Relaxed crystal structures

Mg4PdAu3 (Im-3m), relaxed in r2SCAN:
{"group": "Im-3m", "cell": {"a": 6.482}, "sites": [["Pd", "2a", 0, 0, 0], ["Au", "6b", 0, 0.5, 0.5], ["Mg", "8c", 0.25, 0.25, 0.25]]}

Li4PdAu3 (Im-3m), relaxed in r2SCAN:
{"group": "Im-3m", "cell": {"a": 6.12}, "sites": [["Pd", "2a", 0, 0, 0], ["Au", "6b", 0, 0.5, 0.5], ["Li", "8c", 0.25, 0.25, 0.25]]}

Na2PdAu3 (R-3m), relaxed in r2SCAN:
{"group": "R-3m", "cell": {"a": 5.51, "c": 13.398}, "sites": [["Pd", "3a", 0, 0, 0], ["Au", "9d", 0.5, 0, 0.5], ["Na", "6c", 0, 0, 0.3736]]}

K4PdAu5 (C2/m), relaxed in r2SCAN:
{"group": "C2/m", "cell": {"a": 7.311, "b": 10.042, "c": 7.314, "beta": 96.8}, "sites": [["Pd", "2a", 0, 0, 0], ["Au", "2d", 0.5, 0, 0.5], ["Au", "4i", 0.1176, 0, 0.3708], ["Au", "4i", 0.3708, 0, 0.1176], ["K", "8j", 0.2481, 0.1962, 0.7524]]}

Sc2PdAu3 (P4mm), relaxed in r2SCAN:
{"group": "P4mm", "cell": {"a": 3.511, "c": 8.736}, "sites": [["Sc", "1a", 0, 0, 0], ["Sc", "1b", 0.5, 0.5, 0.4901], ["Au", "1a", 0, 0, 0.3278], ["Au", "1a", 0, 0, 0.656], ["Au", "1b", 0.5, 0.5, 0.8338], ["Pd", "1b", 0.5, 0.5, 0.1566]]}

K3PdAu5 (P-3m1), relaxed in r2SCAN:
{"group": "P-3m1", "cell": {"a": 5.726, "c": 13.961}, "sites": [["Au", "1a", 0, 0, 0], ["Pd", "2d", "1/3", "2/3", 0.6647], ["Au", "3f", 0.5, 0, 0.5], ["Au", "6i", 0.1668, 0.8332, 0.8295], ["K", "2c", 0, 0, 0.3763], ["K", "2d", "1/3", "2/3", 0.0419], ["K", "2d", "1/3", "2/3", 0.2951]]}

Na4PdAu3 (Im-3m), relaxed in r2SCAN:
{"group": "Im-3m", "cell": {"a": 6.817}, "sites": [["Pd", "2a", 0, 0, 0], ["Au", "6b", 0, 0.5, 0.5], ["Na", "8c", 0.25, 0.25, 0.25]]}

Sc4PdAu5 (P4/mmm), relaxed in r2SCAN:
{"group": "P4/mmm", "cell": {"a": 3.495, "c": 15.163}, "sites": [["Au", "1a", 0, 0, 0], ["Sc", "2h", 0.5, 0.5, 0.1092], ["Au", "2g", 0, 0, 0.1995], ["Au", "2h", 0.5, 0.5, 0.3056], ["Sc", "2g", 0, 0, 0.3953], ["Pd", "1d", 0.5, 0.5, 0.5]]}
